Relaxed structures from a DFT study of Mo substituting for Si at the (110) twin boundary in MnP-type NiSi

They can include metastable forms and reference structures, such as a clean host or a free molecule. Learned potentials proposed many of the starting structures, and made any amorphous part.

A periodic cell (MoNi48Si47), relaxed in r2SCAN:
96
Lattice="10.2221 0 0 0 10.034 0 0 0 11.1379" pbc="T T T"
Si 0.941 4.21 0.419
Si 6.034 4.179 0.447
Si 0.944 7.508 0.417
Si 6.034 7.527 0.447
Si 6.069 0.838 0.463
Mo 0.776 0.824 0.779
Ni 2.591 2.624 1.012
Ni 2.546 5.856 1.04
Ni 7.609 5.851 1.035
Ni 2.603 9.087 1.009
Ni 7.627 2.549 1.05
Ni 7.622 9.158 1.051
Ni 5.09 2.506 1.716
Ni 5.09 5.853 1.73
Ni 10.201 5.86 1.718
Ni 5.092 9.204 1.714
Ni 10.099 2.774 1.813
Ni 10.085 8.923 1.819
Si 3.398 0.839 2.196
Si 8.598 0.836 2.268
Si 3.512 4.205 2.33
Si 3.515 7.505 2.33
Si 8.515 4.262 2.377
Si 8.506 7.441 2.381
Si 1.64 2.537 3.18
Si 6.763 2.487 3.234
Si 1.638 9.171 3.173
Si 6.762 9.221 3.236
Si 1.677 5.856 3.251
Si 6.73 5.852 3.287
Ni 0.09 0.837 3.75
Ni 5.108 0.837 3.789
Ni 5.166 4.165 3.851
Ni 0.039 4.257 3.874
Ni 0.038 7.451 3.876
Ni 5.166 7.542 3.852
Ni 2.592 0.836 4.455
Ni 7.741 0.837 4.493
Ni 2.612 4.162 4.51
Ni 7.699 4.166 4.541
Ni 2.612 7.55 4.509
Ni 7.698 7.541 4.542
Si 4.198 2.489 5.101
Si 9.343 2.512 5.074
Si 4.206 5.854 5.098
Si 4.199 9.221 5.102
Si 9.342 9.197 5.074
Si 9.294 5.854 5.156
Si 0.928 0.837 5.987
Si 6.036 0.837 5.985
Si 0.934 4.189 6.038
Si 0.933 7.519 6.037
Si 6.029 4.167 6.052
Si 6.028 7.54 6.053
Ni 2.526 2.492 6.627
Ni 7.655 2.486 6.604
Ni 2.538 5.854 6.611
Ni 7.617 5.855 6.632
Ni 2.526 9.217 6.626
Ni 7.655 9.221 6.605
Ni 5.088 2.486 7.294
Ni 10.21 2.5 7.286
Ni 5.088 5.853 7.3
Ni 10.19 5.855 7.308
Ni 5.089 9.224 7.294
Ni 10.21 9.208 7.287
Si 3.47 0.838 7.915
Si 8.621 0.837 7.903
Si 3.491 4.172 7.872
Si 8.594 4.171 7.871
Si 3.493 7.537 7.87
Si 8.594 7.538 7.873
Si 6.78 2.484 8.802
Si 1.673 5.855 8.784
Si 6.782 5.853 8.822
Si 6.78 9.224 8.803
Si 1.643 2.502 8.854
Si 1.645 9.207 8.852
Ni 0.076 0.836 9.435
Ni 5.164 0.839 9.399
Ni 0.054 4.22 9.38
Ni 5.183 4.177 9.384
Ni 0.055 7.491 9.379
Ni 5.183 7.529 9.382
Ni 2.609 0.837 10.146
Ni 7.749 0.839 10.093
Ni 2.628 4.208 10.056
Ni 7.731 4.154 10.072
Ni 2.629 7.505 10.055
Ni 7.73 7.552 10.072
Si 4.248 9.194 10.649
Si 4.241 2.516 10.652
Si 9.371 2.534 10.694
Si 4.245 5.854 10.661
Si 9.293 5.855 10.661
Si 9.364 9.173 10.694

A periodic cell (MoNi48Si47, net moment 1.6 μB), relaxed in r2SCAN:
96
Lattice="10.2221 0 0 0 10.034 0 0 0 11.1379" pbc="T T T"
Si 0.941 4.205 0.419
Si 6.035 4.182 0.445
Si 0.942 7.505 0.418
Si 6.034 7.525 0.444
Si 6.068 0.837 0.466
Mo 0.803 0.833 0.804
Ni 2.603 2.633 1.009
Ni 2.545 5.854 1.04
Ni 7.609 5.853 1.032
Ni 2.606 9.077 1.008
Ni 7.62 2.549 1.051
Ni 7.619 9.157 1.051
Ni 5.094 2.509 1.715
Ni 5.09 5.854 1.73
Ni 10.201 5.856 1.719
Ni 5.094 9.199 1.714
Ni 10.082 2.784 1.814
Ni 10.077 8.92 1.814
Si 3.404 0.838 2.19
Si 8.6 0.836 2.261
Si 3.514 4.207 2.334
Si 3.514 7.502 2.333
Si 8.509 4.268 2.38
Si 8.506 7.439 2.381
Si 1.637 2.536 3.17
Si 6.762 2.488 3.236
Si 1.636 9.173 3.168
Si 6.762 9.22 3.236
Si 1.676 5.855 3.253
Si 6.729 5.854 3.288
Ni 0.087 0.837 3.748
Ni 5.11 0.837 3.788
Ni 5.166 4.167 3.852
Ni 0.038 4.256 3.875
Ni 0.038 7.453 3.875
Ni 5.165 7.541 3.853
Ni 2.592 0.837 4.452
Ni 7.74 0.837 4.491
Ni 2.61 4.158 4.509
Ni 7.698 4.167 4.542
Ni 7.698 7.541 4.543
Ni 2.611 7.551 4.509
Si 4.198 2.488 5.1
Si 9.342 2.511 5.075
Si 4.204 5.854 5.098
Si 4.199 9.221 5.101
Si 9.343 9.197 5.075
Si 9.295 5.854 5.156
Si 0.929 0.838 5.986
Si 6.037 0.837 5.985
Si 0.933 4.189 6.038
Si 0.933 7.519 6.038
Si 6.028 4.167 6.053
Si 6.027 7.54 6.053
Ni 2.526 2.493 6.626
Ni 7.655 2.485 6.604
Ni 2.536 5.854 6.61
Ni 7.617 5.855 6.633
Ni 2.526 9.216 6.626
Ni 7.655 9.221 6.605
Ni 5.088 2.486 7.293
Ni 10.211 2.499 7.288
Ni 5.088 5.854 7.3
Ni 10.19 5.854 7.31
Ni 5.088 9.223 7.294
Ni 10.211 9.209 7.288
Si 3.472 0.838 7.914
Si 8.622 0.837 7.904
Si 3.49 4.172 7.871
Si 8.595 4.17 7.872
Si 3.491 7.536 7.87
Si 8.595 7.539 7.874
Si 6.78 2.487 8.801
Si 1.669 5.854 8.786
Si 6.782 5.854 8.821
Si 6.78 9.22 8.802
Si 1.647 2.498 8.853
Si 1.647 9.211 8.854
Ni 0.073 0.837 9.442
Ni 5.17 0.838 9.398
Ni 0.054 4.212 9.381
Ni 5.182 4.18 9.381
Ni 0.055 7.497 9.381
Ni 5.182 7.527 9.381
Ni 2.619 0.838 10.142
Ni 7.744 0.837 10.092
Ni 2.627 4.207 10.055
Ni 7.731 4.156 10.071
Ni 2.628 7.503 10.054
Ni 7.731 7.551 10.072
Si 4.246 2.517 10.648
Si 4.247 9.192 10.646
Si 9.365 2.527 10.7
Si 4.244 5.854 10.661
Si 9.295 5.854 10.659
Si 9.363 9.18 10.698

A periodic cell (MoNi72Si71), relaxed in r2SCAN with the first 24 atoms held:
144
Lattice="5.5689 6.1081 0 -5.5689 6.1081 0 0 0 25.0817" pbc="T T T"
Ni -0.311 5.533 0.007
Ni -0.311 11.641 0.007
Si -0.963 3.313 0.412
Si -0.963 9.421 0.412
Si -1.763 7.01 0.972
Si 3.806 7.011 0.972
Ni 0.387 1.621 1.335
Ni -2.457 4.832 1.305
Ni 3.112 4.832 1.305
Ni 0.387 7.729 1.335
Si -4.619 5.471 1.932
Si 0.95 5.47 1.932
Si -1.834 2.417 23.15
Si -1.834 8.524 23.15
Ni -2.398 4.675 23.747
Ni 3.171 4.675 23.747
Ni 0.327 1.778 23.777
Ni 0.327 7.886 23.777
Si 1.022 3.957 24.109
Si 1.022 10.065 24.109
Si -3.747 6.367 24.67
Si 1.822 6.367 24.67
Ni -3.096 8.587 25.075
Ni 2.473 8.587 25.075
Si 1.889 3.084 2.234
Si 1.893 9.19 2.239
Ni -0.346 3.763 2.731
Ni -0.342 9.867 2.729
Ni -3.11 6.902 2.858
Ni 2.458 6.902 2.861
Si -0.902 1.538 3.272
Si -0.902 7.641 3.268
Si -1.85 5.17 3.634
Si 3.725 5.17 3.622
Ni -2.435 2.945 4.199
Ni -5.216 5.929 4.153
Ni 0.346 5.922 4.163
Ni -2.436 9.053 4.186
Si 0.948 3.667 4.645
Si 0.951 9.782 4.647
Si -3.705 7.347 5.084
Si 1.859 7.347 5.079
Ni -0.333 1.972 5.531
Ni -0.333 8.081 5.517
Ni -3.113 5.089 5.579
Ni 2.454 5.092 5.561
Si -0.918 5.813 6.077
Si 4.656 5.797 6.052
Si -1.852 9.481 6.446
Si -1.857 3.373 6.475
Ni 0.341 4.094 6.947
Ni 0.356 10.192 6.946
Ni -2.43 7.217 6.994
Ni 3.145 7.21 6.978
Si 0.954 1.848 7.434
Si 0.945 7.944 7.428
Si 1.841 5.518 7.847
Si -3.706 5.505 7.873
Ni 5.263 6.245 8.299
Ni -0.329 6.253 8.34
Ni 2.454 3.27 8.361
Ni 2.455 9.35 8.407
Si -0.911 4.048 8.912
Si -0.94 10.136 8.856
Si -1.878 7.659 9.248
Si 3.788 7.67 9.197
Ni 0.304 8.428 9.628
Ni 0.397 2.335 9.663
Ni 3.163 5.468 9.703
Ni -2.443 5.443 9.794
Si -4.724 6.133 10.314
Si 0.958 6.101 10.294
Si 1.961 3.773 10.646
Si 1.771 9.916 10.606
Ni 2.391 7.738 10.968
Ni -0.281 4.319 11.233
Ni -3.127 7.536 11.19
Ni -0.406 10.458 11.214
Si -0.99 2.135 11.521
Si -0.959 8.235 11.552
Si -1.772 5.84 12.119
Mo 3.481 5.981 12.304
Ni -2.484 3.628 12.505
Ni 0.442 6.68 12.51
Ni 0.355 0.582 12.558
Ni 3.116 3.49 12.599
Si 0.968 2.749 12.951
Si 0.977 8.918 12.994
Si -3.78 5.206 13.526
Si 1.687 5.088 13.583
Ni -3.059 7.363 13.847
Ni -0.382 10.568 13.847
Ni -0.424 4.463 13.875
Ni 2.368 7.497 14.074
Si 4.595 6.766 14.44
Si -0.883 6.722 14.461
Si -1.902 3.071 14.819
Si -1.861 9.103 14.824
Ni 0.32 2.333 15.279
Ni 3.103 5.3 15.35
Ni 0.335 8.467 15.333
Ni -2.441 5.345 15.423
Si 0.902 10.702 15.813
Si 0.862 4.565 15.85
Si -3.722 7.06 16.182
Si 1.829 7.014 16.271
Ni 2.426 3.172 16.745
Ni -0.357 6.309 16.738
Ni 5.209 6.306 16.684
Ni 2.428 9.277 16.753
Si -0.944 2.448 17.22
Si -0.96 8.563 17.234
Si -1.872 4.881 17.645
Si 3.693 4.899 17.61
Ni 0.33 4.155 18.105
Ni -2.464 7.142 18.141
Ni 0.33 10.262 18.078
Ni 3.12 7.153 18.172
Si -4.666 6.424 18.611
Si 0.917 6.427 18.641
Si 1.848 2.752 19.018
Si 1.842 8.87 19.023
Ni -0.345 2.04 19.521
Ni -0.349 8.144 19.519
Ni -3.142 5.023 19.552
Ni 2.44 5.021 19.55
Si -0.946 4.298 20.003
Si -0.936 10.403 19.99
Si -1.856 6.72 20.438
Si 3.723 6.718 20.447
Ni -2.449 2.871 20.924
Ni -5.231 6.001 20.884
Ni 0.336 5.998 20.892
Ni -2.444 8.978 20.919
Si 0.932 2.118 21.455
Si 0.927 8.225 21.457
Si -3.696 4.594 21.812
Si 1.878 4.591 21.812
Ni -0.333 3.849 22.22
Ni -0.334 9.958 22.221
Ni -3.136 6.819 22.356
Ni 2.433 6.818 22.356
Si -0.899 6.137 22.849
Si 4.672 6.137 22.846

A periodic cell (MoNi72Si71), relaxed in r2SCAN with the first 24 atoms held:
144
Lattice="5.5689 6.1081 0 -5.5689 6.1081 0 0 0 25.0817" pbc="T T T"
Ni -0.311 5.533 0.007
Ni -0.311 11.641 0.007
Si -0.963 3.313 0.412
Si -0.963 9.421 0.412
Si -1.763 7.01 0.972
Si 3.806 7.011 0.972
Ni 0.387 1.621 1.335
Ni -2.457 4.832 1.305
Ni 3.112 4.832 1.305
Ni 0.387 7.729 1.335
Si -4.619 5.471 1.932
Si 0.95 5.47 1.932
Si -1.834 2.417 23.15
Si -1.834 8.524 23.15
Ni -2.398 4.675 23.747
Ni 3.171 4.675 23.747
Ni 0.327 1.778 23.777
Ni 0.327 7.886 23.777
Si 1.022 3.957 24.109
Si 1.022 10.065 24.109
Si -3.747 6.367 24.67
Si 1.822 6.367 24.67
Ni -3.096 8.587 25.075
Ni 2.473 8.587 25.075
Si 1.877 3.094 2.231
Si 1.879 9.202 2.234
Ni -0.36 3.785 2.728
Ni -0.354 9.885 2.741
Ni -3.123 6.919 2.857
Ni 2.446 6.918 2.854
Si -0.921 1.56 3.257
Si -0.921 7.66 3.256
Si -1.861 5.198 3.64
Si 3.714 5.197 3.634
Ni -2.446 2.981 4.185
Ni -5.235 5.957 4.154
Ni 0.332 5.954 4.165
Ni -2.448 9.085 4.181
Si 0.94 3.704 4.633
Si 0.943 9.829 4.656
Si -3.742 7.39 5.07
Si 1.852 7.384 5.059
Ni -0.359 2.008 5.499
Ni -0.356 8.134 5.486
Ni -3.139 5.141 5.587
Ni 2.439 5.131 5.576
Si 4.648 5.842 6.072
Si -0.943 5.885 6.087
Si -1.836 3.442 6.434
Si -1.854 9.537 6.437
Ni 0.324 4.175 6.911
Ni -2.474 7.288 6.967
Ni 3.134 7.264 6.966
Ni 0.325 10.242 6.999
Si 0.969 7.996 7.346
Si 0.879 1.911 7.421
Si -3.727 5.597 7.908
Si 1.781 5.629 7.864
Ni 2.359 3.392 8.283
Ni 5.197 6.316 8.338
Ni 2.48 9.477 8.313
Ni -0.374 6.366 8.388
Si -0.942 4.106 8.884
Si -1.041 10.231 8.886
Si 3.644 7.747 9.248
Si -2.073 7.759 9.18
Ni 0.388 8.636 9.401
Ni 0.29 2.347 9.652
Ni 3.061 5.536 9.786
Ni -2.416 5.536 9.868
Si -4.705 6.144 10.286
Si 0.867 6.11 10.315
Si 1.881 3.708 10.59
Si 1.832 9.869 10.599
Ni -0.38 10.531 11.148
Ni -3.289 7.595 11.24
Ni 2.327 7.606 11.225
Ni -0.3 4.316 11.252
Mo -0.814 7.964 11.296
Si -1.024 2.15 11.572
Si 3.69 5.861 12.127
Si -1.82 5.814 12.23
Ni 3.191 3.542 12.486
Ni -2.474 3.613 12.532
Ni 0.269 0.524 12.555
Ni 0.421 6.431 12.674
Si 1.031 2.705 12.945
Si 0.945 8.801 12.937
Si -3.85 5.124 13.499
Si 1.865 5.035 13.579
Ni -3.04 7.276 13.821
Ni -0.331 4.351 13.9
Ni 2.48 7.301 13.882
Ni -0.383 10.507 13.883
Si -0.889 6.645 14.494
Si 4.624 6.665 14.488
Si -1.877 2.94 14.779
Si -1.873 9.047 14.775
Ni 0.372 2.264 15.277
Ni 0.372 8.371 15.272
Ni -2.442 5.233 15.375
Ni 3.147 5.224 15.453
Si 0.914 10.607 15.813
Si 0.926 4.486 15.853
Si -3.682 6.974 16.168
Si 1.876 6.973 16.189
Ni -0.325 6.224 16.719
Ni 5.249 6.228 16.712
Ni 2.459 9.213 16.739
Ni 2.471 3.086 16.758
Si -0.919 2.381 17.198
Si -0.909 8.486 17.197
Si -1.85 4.817 17.626
Si 3.735 4.809 17.657
Ni 0.356 4.087 18.092
Ni -2.431 7.079 18.129
Ni 3.137 7.077 18.133
Ni 0.362 10.202 18.083
Si -4.631 6.37 18.62
Si 0.936 6.367 18.628
Si 1.879 2.696 19.015
Si 1.882 8.807 19.008
Ni -0.323 1.986 19.501
Ni -3.11 4.977 19.547
Ni -0.321 8.098 19.502
Ni 2.459 4.975 19.558
Si -0.912 4.253 19.994
Si -0.906 10.36 19.997
Si -1.836 6.688 20.43
Si 3.733 6.687 20.435
Ni -2.431 2.841 20.919
Ni -5.216 5.972 20.888
Ni 0.352 5.97 20.89
Ni -2.429 8.948 20.922
Si 0.936 2.093 21.45
Si 0.938 8.201 21.449
Si -3.676 4.57 21.807
Si 1.891 4.568 21.811
Ni -0.321 3.832 22.221
Ni -0.319 9.941 22.222
Ni -3.123 6.801 22.352
Ni 2.446 6.802 22.353
Si -0.889 6.13 22.844
Si 4.681 6.13 22.846

A periodic cell (MoNi72Si71), relaxed in r2SCAN with the first 24 atoms held:
144
Lattice="5.5689 6.1081 0 -5.5689 6.1081 0 0 0 25.0817" pbc="T T T"
Ni -0.311 5.533 0.007
Ni -0.311 11.641 0.007
Si -0.963 3.313 0.412
Si -0.963 9.421 0.412
Si -1.763 7.01 0.972
Si 3.806 7.011 0.972
Ni 0.387 1.621 1.335
Ni -2.457 4.832 1.305
Ni 3.112 4.832 1.305
Ni 0.387 7.729 1.335
Si -4.619 5.471 1.932
Si 0.95 5.47 1.932
Si -1.834 2.417 23.15
Si -1.834 8.524 23.15
Ni -2.398 4.675 23.747
Ni 3.171 4.675 23.747
Ni 0.327 1.778 23.777
Ni 0.327 7.886 23.777
Si 1.022 3.957 24.109
Si 1.022 10.065 24.109
Si -3.747 6.367 24.67
Si 1.822 6.367 24.67
Ni -3.096 8.587 25.075
Ni 2.473 8.587 25.075
Si 1.884 3.085 2.233
Si 1.884 9.192 2.24
Ni -0.355 3.766 2.727
Ni -0.353 9.871 2.734
Ni -3.117 6.902 2.854
Ni 2.448 6.904 2.868
Si -0.919 1.54 3.268
Si -0.906 7.643 3.275
Si -1.86 5.169 3.634
Si 3.704 5.168 3.634
Ni -2.457 2.943 4.199
Ni -5.241 5.926 4.154
Ni 0.336 5.926 4.171
Ni -2.448 9.051 4.188
Si 0.932 3.66 4.635
Si 0.926 9.774 4.658
Si -3.728 7.345 5.073
Si 1.848 7.348 5.114
Ni -0.365 1.965 5.52
Ni -0.348 8.074 5.544
Ni -3.142 5.09 5.571
Ni 2.426 5.089 5.578
Si -0.957 5.815 6.07
Si 4.622 5.81 6.065
Si -1.864 9.479 6.438
Si -1.88 3.364 6.459
Ni 0.298 4.099 6.916
Ni -2.468 7.212 6.978
Ni 3.097 7.196 7.041
Ni 0.31 10.2 6.958
Si 0.91 1.841 7.42
Si 0.889 7.981 7.504
Si -3.74 5.516 7.855
Si 1.752 5.519 7.858
Ni 2.398 3.276 8.267
Ni 5.241 6.245 8.299
Ni -0.422 6.29 8.345
Ni 2.44 9.39 8.375
Si -1.015 10.101 8.917
Si -0.838 4.037 8.956
Si 3.768 7.761 9.239
Si -2.05 7.687 9.319
Ni 3.155 5.632 9.622
Ni 0.408 2.254 9.682
Ni -2.487 5.358 9.763
Ni 0.223 8.325 9.765
Si -4.775 5.998 10.285
Si 0.922 6.034 10.254
Si 1.775 9.78 10.612
Mo 2.273 3.713 10.812
Ni -3.255 7.307 11.235
Ni 2.386 7.579 11.173
Ni -0.448 10.377 11.219
Ni -0.215 4.309 11.278
Si -1.017 2.15 11.557
Si -1.246 8.279 11.693
Si -1.801 5.755 12.039
Si 3.713 5.891 12.084
Ni -2.476 3.619 12.538
Ni 0.264 6.751 12.483
Ni 0.278 0.562 12.573
Si 1.01 2.799 12.857
Si 0.932 8.96 12.931
Ni 3.248 3.796 12.985
Si -3.732 5.277 13.527
Si 1.673 5.277 13.453
Ni 2.427 7.424 13.822
Ni -0.406 4.511 13.885
Ni -3.048 7.461 13.858
Ni -0.246 10.638 13.998
Si -0.886 6.766 14.473
Si 4.602 6.769 14.452
Si -1.894 3.036 14.777
Si -1.769 9.11 14.954
Ni 0.352 2.362 15.238
Ni 3.109 5.276 15.298
Ni 0.413 8.471 15.331
Ni -2.395 5.352 15.425
Si 0.907 4.569 15.811
Si 1.005 10.714 15.865
Si 1.906 7.023 16.175
Si -3.688 7.084 16.158
Ni -0.308 6.298 16.72
Ni 5.244 6.298 16.678
Ni 2.45 3.187 16.79
Ni 2.485 9.27 16.76
Si -0.904 2.444 17.185
Si -0.902 8.551 17.247
Si -1.826 4.88 17.647
Si 3.73 4.905 17.598
Ni 0.361 4.151 18.092
Ni -2.435 7.133 18.13
Ni 3.152 7.144 18.138
Ni 0.369 10.264 18.099
Si -4.634 6.422 18.605
Si 0.957 6.425 18.614
Si 1.868 2.737 19.026
Si 1.883 8.859 19.018
Ni -0.324 2.031 19.502
Ni 2.465 5.011 19.532
Ni -0.318 8.136 19.51
Ni -3.112 5.024 19.554
Si -0.915 4.29 19.997
Si -0.916 10.395 19.994
Si -1.831 6.721 20.434
Si 3.736 6.718 20.431
Ni -2.427 2.871 20.923
Ni -5.217 5.997 20.879
Ni 0.358 5.997 20.879
Ni -2.428 8.979 20.922
Si 0.939 2.115 21.449
Si 0.943 8.223 21.454
Si -3.686 4.588 21.81
Si 1.887 4.589 21.805
Ni -0.323 3.847 22.221
Ni -0.324 9.955 22.223
Ni -3.126 6.814 22.347
Ni 2.445 6.813 22.349
Si -0.89 6.135 22.841
Si 4.678 6.136 22.84

A periodic cell (MoNi72Si71), relaxed in r2SCAN with the first 24 atoms held:
144
Lattice="5.5689 6.1081 0 -5.5689 6.1081 0 0 0 25.0817" pbc="T T T"
Ni -0.311 5.533 0.007
Ni -0.311 11.641 0.007
Si -0.963 3.313 0.412
Si -0.963 9.421 0.412
Si -1.763 7.01 0.972
Si 3.806 7.011 0.972
Ni 0.387 1.621 1.335
Ni -2.457 4.832 1.305
Ni 3.112 4.832 1.305
Ni 0.387 7.729 1.335
Si -4.619 5.471 1.932
Si 0.95 5.47 1.932
Si -1.834 2.417 23.15
Si -1.834 8.524 23.15
Ni -2.398 4.675 23.747
Ni 3.171 4.675 23.747
Ni 0.327 1.778 23.777
Ni 0.327 7.886 23.777
Si 1.022 3.957 24.109
Si 1.022 10.065 24.109
Si -3.747 6.367 24.67
Si 1.822 6.367 24.67
Ni -3.096 8.587 25.075
Ni 2.473 8.587 25.075
Si 1.899 3.077 2.239
Si 1.891 9.187 2.235
Ni -0.337 3.754 2.718
Ni -0.344 9.866 2.735
Ni -3.109 6.898 2.852
Ni 2.465 6.892 2.865
Si -0.895 1.525 3.278
Si -0.897 7.63 3.266
Si -1.842 5.159 3.618
Si 3.721 5.161 3.646
Ni -2.43 2.933 4.184
Ni -5.223 5.909 4.165
Ni 0.362 5.909 4.152
Ni -2.427 9.04 4.203
Si 0.954 3.654 4.635
Si 0.961 9.767 4.642
Si -3.72 7.33 5.062
Si 1.867 7.333 5.09
Ni -0.323 1.948 5.538
Ni -3.104 5.069 5.548
Ni -0.311 8.076 5.51
Ni 2.465 5.072 5.595
Si -0.917 5.798 6.045
Si 4.67 5.816 6.106
Si -1.855 3.35 6.437
Si -1.798 9.487 6.461
Ni 0.334 4.081 6.888
Ni -2.4 7.239 6.88
Ni 3.119 7.196 7.008
Ni 0.396 10.219 6.954
Si 0.994 1.798 7.462
Si 0.864 7.928 7.481
Si -3.577 5.516 7.88
Si 1.79 5.543 7.873
Ni 2.411 3.371 8.273
Ni -0.41 6.181 8.334
Ni 5.314 6.154 8.385
Ni 2.487 9.26 8.351
Si -0.805 3.842 8.85
Si -0.94 10.015 8.882
Si 3.751 7.561 9.274
Mo -2.317 7.538 9.505
Ni 0.45 2.147 9.706
Ni -2.345 5.105 9.738
Ni 0.269 8.297 9.7
Ni 3.139 5.382 9.78
Si 0.872 6.045 10.291
Si -4.473 6.08 10.382
Si 1.911 3.65 10.635
Si 1.808 9.71 10.578
Ni -0.259 4.261 11.242
Ni 2.377 7.519 11.205
Ni -0.306 10.439 11.209
Si -1.04 2.131 11.581
Si -1.117 8.273 11.589
Ni -3.357 7.668 11.726
Si -1.785 5.872 11.845
Si 3.733 5.842 12.071
Ni -2.452 3.697 12.502
Ni 0.208 0.561 12.619
Ni 3.11 3.732 12.633
Ni 0.273 6.753 12.574
Si 0.938 9.006 12.917
Si 0.889 2.884 13.084
Si 1.761 5.327 13.535
Si -3.697 5.391 13.459
Ni -0.396 4.6 13.916
Ni 2.414 7.512 13.889
Ni -0.335 10.694 13.91
Ni -3.204 7.595 14.161
Si -1.005 6.856 14.467
Si 4.588 6.863 14.514
Si -1.919 3.146 14.793
Si -1.838 9.276 14.839
Ni 0.336 8.562 15.277
Ni 0.285 2.471 15.38
Ni -2.475 5.419 15.43
Ni 3.096 5.428 15.44
Si 0.89 4.691 15.841
Si 0.899 10.788 15.829
Si 1.814 7.15 16.2
Si -3.787 7.115 16.298
Ni 2.424 3.248 16.75
Ni -0.371 6.389 16.735
Ni 5.19 6.373 16.751
Ni 2.405 9.372 16.759
Si -1.002 2.521 17.245
Si -0.947 8.628 17.22
Si -1.875 4.957 17.649
Si 3.699 4.934 17.655
Ni 0.322 4.198 18.088
Ni 3.092 7.19 18.148
Ni 0.326 10.321 18.112
Ni -2.456 7.207 18.172
Si 0.908 6.465 18.632
Si -4.658 6.472 18.652
Si 1.833 2.801 19.024
Si 1.835 8.908 19.021
Ni -0.359 2.072 19.527
Ni -0.353 8.178 19.519
Ni -3.141 5.061 19.569
Ni 2.423 5.056 19.557
Si -0.948 4.326 19.998
Si -0.953 10.431 20.009
Si 3.712 6.748 20.443
Si -1.846 6.748 20.453
Ni -2.452 2.895 20.925
Ni -5.239 6.019 20.898
Ni 0.335 6.021 20.892
Ni -2.452 9 20.925
Si 0.928 2.133 21.46
Si 0.927 8.243 21.454
Si -3.704 4.605 21.819
Si 1.866 4.607 21.816
Ni -0.339 3.861 22.221
Ni -0.34 9.969 22.226
Ni -3.142 6.828 22.36
Ni 2.425 6.83 22.357
Si -0.903 6.145 22.849
Si 4.662 6.145 22.852

A periodic cell (MoNi72Si71), relaxed in r2SCAN with the first 24 atoms held:
144
Lattice="5.5689 6.1081 0 -5.5689 6.1081 0 0 0 25.0817" pbc="T T T"
Ni -0.311 5.533 0.007
Ni -0.311 11.641 0.007
Si -0.963 3.313 0.412
Si -0.963 9.421 0.412
Si -1.763 7.01 0.972
Si 3.806 7.011 0.972
Ni 0.387 1.621 1.335
Ni -2.457 4.832 1.305
Ni 3.112 4.832 1.305
Ni 0.387 7.729 1.335
Si -4.619 5.471 1.932
Si 0.95 5.47 1.932
Si -1.834 2.417 23.15
Si -1.834 8.524 23.15
Ni -2.398 4.675 23.747
Ni 3.171 4.675 23.747
Ni 0.327 1.778 23.777
Ni 0.327 7.886 23.777
Si 1.022 3.957 24.109
Si 1.022 10.065 24.109
Si -3.747 6.367 24.67
Si 1.822 6.367 24.67
Ni -3.096 8.587 25.075
Ni 2.473 8.587 25.075
Si 1.885 3.09 2.245
Si 1.876 9.199 2.24
Ni -0.356 3.771 2.723
Ni -0.357 9.883 2.738
Ni -3.126 6.921 2.848
Ni 2.448 6.914 2.852
Si -0.92 1.55 3.264
Si -0.917 7.67 3.277
Si -1.873 5.181 3.609
Si 3.708 5.184 3.634
Ni 0.343 5.953 4.124
Ni -2.455 2.962 4.192
Ni -5.243 5.936 4.155
Ni -2.444 9.069 4.218
Si 0.94 3.698 4.636
Si 0.915 9.784 4.663
Si -3.76 7.374 5.065
Si 1.846 7.368 5.072
Ni -0.359 1.996 5.509
Ni -3.16 5.106 5.561
Ni 2.443 5.127 5.579
Ni -0.348 8.093 5.574
Si -1.002 5.816 5.943
Si 4.647 5.838 6.081
Si -1.836 3.426 6.455
Si -1.872 9.53 6.494
Ni 0.341 4.145 6.89
Ni -2.499 7.28 6.928
Ni 3.149 7.271 6.965
Ni 0.334 10.243 6.996
Si 1.004 8.023 7.436
Si 0.904 1.912 7.454
Si -3.721 5.593 7.88
Si 1.802 5.594 7.874
Ni -0.42 6.366 8.03
Ni 5.214 6.295 8.347
Ni 2.425 3.311 8.41
Ni 2.505 9.463 8.365
Si -0.843 4.057 8.896
Si -0.989 10.247 8.932
Si -1.82 7.699 9.211
Si 3.65 7.69 9.267
Ni 0.383 8.598 9.561
Ni 0.322 2.264 9.72
Ni -2.362 5.5 9.786
Ni 3.005 5.491 9.802
Mo 0.419 6.081 10.242
Si -4.625 6.119 10.299
Si 1.911 9.868 10.623
Si 1.823 3.762 10.663
Ni -3.081 7.564 11.197
Ni 2.321 7.554 11.198
Ni -0.265 10.459 11.273
Ni -0.301 4.07 11.429
Si -0.838 8.197 11.475
Si -1.087 2.02 11.615
Si -1.676 5.807 12.096
Si 3.697 5.792 12.077
Ni 0.306 0.504 12.539
Ni 3.162 3.557 12.542
Ni -2.477 3.589 12.585
Ni 0.394 6.738 12.76
Si 0.983 2.743 12.943
Si 0.989 8.937 12.979
Si -3.779 5.192 13.508
Si 1.839 5.163 13.55
Ni -0.339 4.487 13.914
Ni -3.099 7.357 13.851
Ni 2.525 7.382 13.887
Ni -0.373 10.597 13.921
Si -0.982 6.713 14.528
Si 4.66 6.742 14.48
Si -1.847 3.021 14.811
Si -1.893 9.131 14.796
Ni 0.351 8.407 15.236
Ni 0.376 2.344 15.305
Ni -2.456 5.295 15.43
Ni 3.148 5.322 15.444
Si 0.939 4.573 15.845
Si 0.91 10.647 15.831
Si -3.695 7.041 16.198
Si 1.864 7.04 16.194
Ni -0.333 6.285 16.743
Ni 5.251 6.284 16.718
Ni 2.462 3.159 16.77
Ni 2.455 9.261 16.752
Si -0.921 2.428 17.21
Si -0.917 8.54 17.187
Si -1.847 4.861 17.652
Si 3.741 4.863 17.652
Ni 0.353 4.133 18.091
Ni -2.432 7.125 18.144
Ni 3.138 7.12 18.136
Ni 0.36 10.244 18.092
Si -4.628 6.406 18.628
Si 0.943 6.405 18.634
Si 1.869 2.732 19.021
Si 1.874 8.842 19.014
Ni -0.327 2.017 19.509
Ni -0.325 8.123 19.498
Ni -3.114 5.007 19.561
Ni 2.458 5.005 19.555
Si -0.915 4.276 20.002
Si -0.912 10.384 20
Si -1.831 6.709 20.438
Si 3.735 6.709 20.436
Ni -2.433 2.859 20.923
Ni -5.217 5.989 20.892
Ni 0.352 5.99 20.892
Ni -2.43 8.967 20.92
Si 0.935 8.216 21.448
Si 0.939 2.108 21.452
Si -3.685 4.58 21.814
Si 1.888 4.582 21.81
Ni -0.323 3.841 22.224
Ni -0.325 9.951 22.224
Ni -3.126 6.81 22.351
Ni 2.443 6.811 22.351
Si -0.893 6.135 22.846
Si 4.677 6.134 22.847
